Relaxed structures: P63/mmc MoS2(0001) on R-3c RhF3(01-12)

6 cells of MoS2(0001) on 2 of RhF3(01-12), with [1-100] along [01-1-1]; the film is strained by +1.6% and −3.5% in the plane and +1.1% along its normal. The learned potential PET-MAD placed the film on the substrate, for up to three pairs of terminations. DFT then relaxed up to 6 Å on each side of the interface, with the rest of the substrate held and the rest of the film rigid, and the same atoms of each slab alone.

The interface (84 F, 24 Mo, 28 Rh and 48 S atoms), relaxed in r2SCAN+rVV10:
184
Lattice="0 5.3081 0 -9.6742 0 0 0 0 64" pbc="T T F"
F -5.711 2.93 7.634
F -0.874 2.93 7.634
F -8.956 1.021 8.664
F -4.119 1.021 8.664
F -8.189 3.679 8.674
F -3.352 3.679 8.674
Rh -7.36 0.04 9.329
Rh -2.523 0.04 9.329
Rh -4.934 2.705 9.326
Rh -0.097 2.705 9.326
F -6.534 1.742 9.948
F -1.697 1.742 9.948
F -5.718 4.407 9.935
F -0.881 4.407 9.935
F -8.874 2.485 11.133
F -4.037 2.485 11.133
F -8.113 5.141 11.133
F -3.275 5.141 11.133
F -5.63 0.551 12.297
F -0.792 0.551 12.297
F -6.456 3.203 12.301
F -1.618 3.203 12.301
Rh -9.671 2.254 12.914
Rh -4.833 2.254 12.914
Rh -7.252 4.909 12.908
Rh -2.415 4.909 12.908
F -8.047 1.304 13.528
F -3.21 1.304 13.528
F -8.883 3.958 13.528
F -4.046 3.958 13.528
F -5.673 2.025 14.694
F -0.836 2.025 14.694
F -6.42 4.679 14.694
F -1.583 4.679 14.694
F -8.883 0.093 15.859
F -4.046 0.093 15.859
F -8.047 2.747 15.859
F -3.21 2.747 15.859
Rh -4.837 1.8 16.475
Rh 0 1.8 16.475
Rh -7.256 4.454 16.475
Rh -2.418 4.454 16.475
F -6.464 0.854 17.09
F -1.627 0.854 17.09
F -5.629 3.508 17.09
F -0.791 3.508 17.09
F -8.838 1.575 18.256
F -4.001 1.575 18.256
F -8.091 4.229 18.256
F -3.254 4.229 18.256
F -6.464 2.296 19.422
F -1.627 2.296 19.422
F -5.629 4.951 19.422
F -0.791 4.951 19.422
Rh -4.837 1.35 20.037
Rh 0 1.35 20.037
Rh -7.256 4.004 20.037
Rh -2.418 4.004 20.037
F -8.047 0.404 20.653
F -3.21 0.404 20.653
F -8.883 3.058 20.653
F -4.046 3.058 20.653
F -5.673 1.125 21.818
F -0.836 1.125 21.818
F -6.42 3.779 21.818
F -1.583 3.779 21.818
F -8.047 1.846 22.984
F -3.21 1.846 22.984
F -8.883 4.5 22.984
F -4.046 4.5 22.984
Rh -4.837 0.9 23.599
Rh 0 0.9 23.599
Rh -7.256 3.554 23.599
Rh -2.418 3.554 23.599
F -5.629 2.608 24.215
F -0.791 2.608 24.215
F -6.464 5.262 24.215
F -1.627 5.262 24.215
F -8.838 0.675 25.381
F -4.001 0.675 25.381
F -8.091 3.329 25.381
F -3.254 3.329 25.381
F -6.464 1.396 26.547
F -1.627 1.396 26.547
F -5.629 4.05 26.547
F -0.791 4.05 26.547
Rh -4.842 0.448 27.157
Rh -0.006 0.449 27.158
Rh -7.258 3.101 27.162
Rh -2.421 3.101 27.162
F -8.883 2.156 27.763
F -4.046 2.154 27.765
F -8.054 4.806 27.766
F -3.218 4.805 27.768
F -5.669 0.218 28.922
F -0.833 0.238 28.928
F -6.398 2.863 28.931
F -1.562 2.874 28.933
F -7.991 0.947 30.082
F -3.157 0.945 30.082
F -8.805 3.579 30.076
F -3.965 3.582 30.099
Rh -7.179 2.642 30.721
Rh -2.336 2.633 30.725
Rh -9.589 5.275 30.704
Rh -4.759 5.285 30.706
F -0.742 1.644 31.402
F -5.58 1.661 31.386
F -6.331 4.298 31.385
F -1.495 4.297 31.379
F -8.737 4.942 32.367
F -3.945 5.022 32.395
S -9.561 0.886 34.693
S -6.321 0.868 34.666
S -3.077 0.889 34.693
S -7.931 3.51 34.671
S -4.705 3.51 34.676
S -1.485 3.522 34.672
Mo -7.933 1.734 36.243
Mo -4.707 1.735 36.243
Mo -9.545 4.396 36.233
Mo -6.319 4.388 36.229
Mo -3.096 4.396 36.236
Mo -1.482 1.748 36.262
S -9.54 0.868 37.809
S -6.321 0.862 37.797
S -3.099 0.869 37.809
S -7.93 3.526 37.793
S -4.71 3.525 37.796
S -1.482 3.54 37.804
S -7.932 1.706 40.881
S -4.707 1.706 40.881
S -1.483 1.706 40.881
S -9.545 4.36 40.881
S -6.32 4.36 40.881
S -3.095 4.36 40.881
Mo -9.545 0.837 42.446
Mo -6.32 0.837 42.446
Mo -3.095 0.837 42.446
Mo -7.932 3.491 42.446
Mo -4.707 3.491 42.446
Mo -1.483 3.491 42.446
S -7.932 1.706 44.01
S -4.707 1.706 44.01
S -1.483 1.706 44.01
S -9.545 4.36 44.01
S -6.32 4.36 44.01
S -3.095 4.36 44.01
S -9.545 0.829 47.153
S -6.32 0.829 47.153
S -3.095 0.829 47.153
S -7.932 3.484 47.153
S -4.708 3.484 47.153
S -1.483 3.484 47.153
Mo -7.932 1.698 48.717
Mo -4.708 1.698 48.717
Mo -1.483 1.698 48.717
Mo -9.545 4.353 48.717
Mo -6.32 4.353 48.717
Mo -3.095 4.353 48.717
S -9.545 0.829 50.281
S -6.32 0.829 50.281
S -3.095 0.829 50.281
S -7.933 3.483 50.281
S -4.708 3.483 50.281
S -1.483 3.483 50.281
S -7.935 1.685 53.322
S -4.71 1.685 53.322
S -1.485 1.685 53.322
S -9.547 4.339 53.322
S -6.323 4.339 53.322
S -3.098 4.339 53.322
Mo -9.547 0.818 54.887
Mo -6.323 0.818 54.887
Mo -3.098 0.818 54.887
Mo -7.935 3.472 54.887
Mo -4.71 3.472 54.887
Mo -1.486 3.472 54.887
S -7.934 1.687 56.451
S -4.709 1.687 56.451
S -1.485 1.687 56.451
S -9.546 4.341 56.451
S -6.322 4.341 56.451
S -3.097 4.341 56.451

The strained slab of P63/mmc MoS2(0001) alone (24 Mo and 48 S atoms), relaxed in r2SCAN+rVV10:
72
Lattice="0 5.3081 0 -9.6742 0 0 0 0 35.84" pbc="T T F"
S -9.547 0.856 7.052
S -6.322 0.856 7.051
S -3.098 0.856 7.052
S -7.934 3.51 7.051
S -4.71 3.51 7.051
S -1.485 3.509 7.051
Mo -7.936 1.725 8.615
Mo -4.711 1.725 8.615
Mo -1.486 1.724 8.615
Mo -9.548 4.378 8.615
Mo -6.324 4.379 8.615
Mo -3.099 4.378 8.614
S -9.548 0.857 10.178
S -6.324 0.858 10.178
S -3.099 0.858 10.178
S -7.936 3.511 10.178
S -4.711 3.511 10.178
S -1.486 3.511 10.178
S -7.934 1.713 13.219
S -4.709 1.713 13.219
S -1.484 1.713 13.219
S -9.546 4.367 13.219
S -6.322 4.367 13.219
S -3.097 4.367 13.219
Mo -9.546 0.844 14.784
Mo -6.322 0.844 14.784
Mo -3.097 0.844 14.784
Mo -7.934 3.498 14.784
Mo -4.709 3.498 14.784
Mo -1.485 3.498 14.784
S -7.934 1.713 16.348
S -4.709 1.713 16.348
S -1.484 1.713 16.348
S -9.546 4.367 16.348
S -6.322 4.367 16.348
S -3.097 4.367 16.348
S -9.546 0.837 19.491
S -6.322 0.837 19.491
S -3.097 0.837 19.491
S -7.934 3.491 19.491
S -4.709 3.491 19.491
S -1.485 3.491 19.491
Mo -7.934 1.706 21.055
Mo -4.709 1.706 21.055
Mo -1.485 1.706 21.055
Mo -9.546 4.36 21.055
Mo -6.322 4.36 21.055
Mo -3.097 4.36 21.055
S -9.547 0.836 22.619
S -6.322 0.836 22.619
S -3.097 0.836 22.619
S -7.934 3.49 22.619
S -4.71 3.49 22.619
S -1.485 3.49 22.619
S -7.937 1.692 25.661
S -4.712 1.692 25.661
S -1.487 1.692 25.661
S -9.549 4.346 25.661
S -6.324 4.346 25.661
S -3.1 4.346 25.661
Mo -9.549 0.825 27.225
Mo -6.325 0.825 27.225
Mo -3.1 0.825 27.225
Mo -7.937 3.479 27.225
Mo -4.712 3.479 27.225
Mo -1.488 3.479 27.225
S -7.936 1.694 28.789
S -4.711 1.694 28.789
S -1.486 1.694 28.789
S -9.548 4.348 28.789
S -6.324 4.348 28.789
S -3.099 4.348 28.789
